Relaxed crystal structures

Ag2WSe4 (I-42m), relaxed in r2SCAN:
{"group": "I-42m", "cell": {"a": 6.036, "c": 10.863}, "sites": [["W", "2a", 0, 0, 0], ["Ag", "4c", 0, 0.5, 0], ["Se", "8i", 0.2165, 0.2165, 0.1369]]}

Ag2WSe4 (I-42m), relaxed in r2SCANh:
{"group": "I-42m", "cell": {"a": 6.052, "c": 10.837}, "sites": [["W", "2a", 0, 0, 0], ["Ag", "4c", 0, 0.5, 0], ["Se", "8i", 0.2154, 0.2154, 0.1365]]}

Ba2TeSe5 (Cmm2), relaxed in r2SCAN:
{"group": "Cmm2", "cell": {"a": 10.618, "b": 10.541, "c": 4.257}, "sites": [["Ba", "4c", 0.25, 0.25, 0], ["Te", "2a", 0, 0, 0.1425], ["Se", "2b", 0, 0.5, 0.8235], ["Se", "4d", 0.1972, 0, 0.4911], ["Se", "4e", 0, 0.3112, 0.5133]]}

Sr2TeSe5 (Cmm2), relaxed in r2SCAN:
{"group": "Cmm2", "cell": {"a": 10.404, "b": 10.3, "c": 4.06}, "sites": [["Sr", "4c", 0.25, 0.25, 0], ["Te", "2a", 0, 0, 0.1282], ["Se", "2b", 0, 0.5, 0.834], ["Se", "4d", 0.2024, 0, 0.4966], ["Se", "4e", 0, 0.3062, 0.507]]}

Ba2TeSe5 (Pmmn), relaxed in r2SCAN:
{"group": "Pmmn", "origin": 1, "cell": {"a": 10.742, "b": 10.502, "c": 4.221}, "sites": [["Ba", "4c", 0.25, 0.25, 0], ["Te", "2a", 0, 0, 0.1592], ["Se", "2b", 0, 0.5, 0.8555], ["Se", "4f", 0.1938, 0, 0.5153], ["Se", "4e", 0, 0.3142, 0.528]]}

Ag3NbSe4 (P-42m), no spin, relaxed in r2SCAN:
{"group": "P-42m", "cell": {"a": 6.172, "c": 11.348}, "sites": [["Nb", "1a", 0, 0, 0], ["Nb", "1b", 0.5, 0.5, 0.5], ["Ag", "2e", 0.5, 0, 0], ["Ag", "2f", 0.5, 0, 0.5], ["Ag", "2g", 0, 0, 0.2756], ["Se", "4n", 0.2318, 0.2318, 0.1264], ["Se", "4n", 0.7185, 0.7185, 0.633]]}

AgCrSe2 (R3m), relaxed in r2SCANh:
{"group": "R3m", "cell": {"a": 3.727, "c": 21.133}, "sites": [["Cr", "3a", 0, 0, 0], ["Ag", "3a", 0, 0, 0.1512], ["Se", "3a", 0, 0, 0.2709], ["Se", "3a", 0, 0, 0.734]]}

AgRhSe2 (R3m), relaxed in r2SCANh:
{"group": "R3m", "cell": {"a": 3.723, "c": 20.69}, "sites": [["Rh", "3a", 0, 0, 0], ["Ag", "3a", 0, 0, 0.1512], ["Se", "3a", 0, 0, 0.2738], ["Se", "3a", 0, 0, 0.7304]]}
